Relaxed surfaces of Sr2PdAl2 (C2/c)

Miller indices refer to the conventional cell with roughly a = 9.8 Å, b = 7.5 Å, c = 7.6 Å, beta = 101.7°. A slab's termination, or an adsorbate's site, needn't be the most stable one. Unless it was free, the lattice is the bulk crystal's, which may come from another functional.

A (110) slab (12 Al, 6 Pd and 12 Sr atoms), relaxed in r2SCAN:
30
Lattice="6.1503 0 0 -1.2089 7.5026 0 0 0 31.3065" pbc="T T F"
Sr 1.516 2.246 7.83
Sr 0.204 5.836 8.345
Al 4.48 0.188 8.575
Al 4.516 2.972 9.006
Pd 3.361 5.217 9.004
Pd 3.072 1.352 10.347
Al 2.188 3.721 10.711
Al 2.239 6.418 10.981
Sr 0.089 0.995 11.309
Sr 5.212 4.685 11.896
Sr 3.029 1.365 13.546
Sr 2.009 5.062 14.174
Al 4.839 7.051 14.407
Al -0.091 2.293 14.767
Pd 5.153 4.627 15.046
Pd 4.737 0.7 16.261
Al 3.831 3.034 16.539
Al 3.841 5.778 16.899
Sr 1.73 0.265 17.132
Sr 0.71 3.962 17.76
Sr 4.678 0.642 19.411
Sr 3.65 4.332 19.997
Al 0.291 6.412 20.325
Al 1.551 1.605 20.595
Pd 0.668 3.975 20.959
Pd 0.379 0.109 22.303
Al 5.374 2.355 22.301
Al -0.741 5.139 22.731
Sr 2.326 6.994 22.962
Sr 2.224 3.081 23.476

A (100) slab (12 Al, 6 Pd and 12 Sr atoms), relaxed in r2SCAN:
30
Lattice="7.4407 0 0 0 7.5994 0 0 0 28.744" pbc="T T F"
Sr 0.665 0.356 7.815
Sr 6.776 4.156 7.815
Al 2.487 2.845 9.217
Al 4.954 6.645 9.217
Al 5.071 1.703 9.566
Al 2.369 5.503 9.566
Pd 2.886 0.413 9.789
Pd 4.555 4.213 9.789
Sr 7.242 3.722 11.446
Sr 0.198 7.522 11.446
Sr 3.413 2.632 12.453
Sr 4.028 6.432 12.453
Al 6.131 1.429 14.133
Al 1.31 5.229 14.133
Pd 0.874 2.764 14.372
Pd 6.567 6.564 14.372
Al 1.31 0.3 14.611
Al 6.131 4.099 14.611
Sr 3.413 2.897 16.291
Sr 4.028 6.697 16.291
Sr 7.242 1.807 17.298
Sr 0.198 5.606 17.298
Pd 4.555 1.316 18.955
Pd 2.886 5.116 18.955
Al 2.369 0.026 19.178
Al 5.071 3.826 19.178
Al 2.487 2.684 19.527
Al 4.954 6.483 19.527
Sr 6.776 1.373 20.929
Sr 0.665 5.172 20.929

A (310) slab (16 Al, 8 Pd and 16 Sr atoms), relaxed in r2SCAN:
40
Lattice="7.5994 0 0 0.9784 12.1489 0 0 0 25.7983" pbc="T T F"
Al 7.277 3.922 7.932
Sr 0.969 8.477 8.044
Al 2.362 3.711 8.278
Pd 4.861 4.146 8.401
Sr 0.834 0.613 8.52
Sr 4.766 9.342 8.54
Sr 4.674 1.204 8.802
Al 3.483 6.219 8.797
Pd 1.05 5.679 9.081
Al 6.152 6.15 9.211
Al 7.275 10.696 10.409
Al 2.371 10.436 10.965
Sr 7.477 3.492 11.133
Pd 4.843 10.969 11.116
Sr 3.706 4.12 11.346
Pd 7.627 0.367 11.61
Al 2.465 0.945 11.581
Sr 0.885 7.322 11.656
Sr 4.696 7.869 11.981
Al 5.171 0.78 12.094
Al 6.114 5.31 13.705
Sr 7.567 10.369 13.817
Sr 3.779 10.917 14.142
Al 1.221 5.144 14.217
Pd 3.658 5.723 14.188
Sr 7.579 1.97 14.452
Sr 3.808 2.597 14.665
Pd 7.42 7.269 14.682
Al 2.294 7.802 14.833
Al 4.989 7.542 15.389
Al 6.111 12.088 16.587
Pd 2.636 0.411 16.717
Sr 6.611 4.885 16.996
Al 1.181 12.019 17.001
Sr 2.852 5.476 17.278
Sr 7.498 8.896 17.258
Pd 6.424 1.944 17.398
Al 1.323 2.378 17.52
Sr 3.695 9.761 17.754
Al 4.008 2.168 17.867

A (111) slab (12 Al, 6 Pd and 12 Sr atoms), relaxed in r2SCAN with the first 12 atoms held:
30
Lattice="6.1503 0 0 -2.8583 10.1132 0 0 0 28.1631" pbc="T T F"
Sr 3.385 8.333 11.738
Sr 0.348 3.875 12.062
Pd 3.482 3.009 12.517
Al 2.178 0.839 12.831
Al 3.187 5.329 13.448
Sr 0.172 7.309 13.828
Sr 5.21 0.89 14.335
Al 2.195 2.87 14.715
Al 3.204 7.359 15.332
Pd 1.899 5.19 15.646
Sr -1.116 4.324 16.101
Sr -0.861 9.979 16.425
Sr -1.112 7.661 7.665
Pd 1.972 7.088 8.454
Al 0.678 4.921 8.707
Al 1.549 9.416 9.106
Sr 1.206 1.311 9.343
Sr 3.661 4.693 9.889
Al 0.502 6.876 10.468
Al 4.347 1.253 10.976
Pd 0.177 9.21 11.233
Pd 2.346 9.102 16.93
Al 1.034 6.946 17.187
Al 4.88 1.322 17.695
Sr 1.721 3.505 18.274
Sr 4.176 6.888 18.82
Al 0.974 8.896 19.057
Al 4.704 3.278 19.456
Pd 3.409 1.111 19.709
Sr 0.343 0.538 20.498
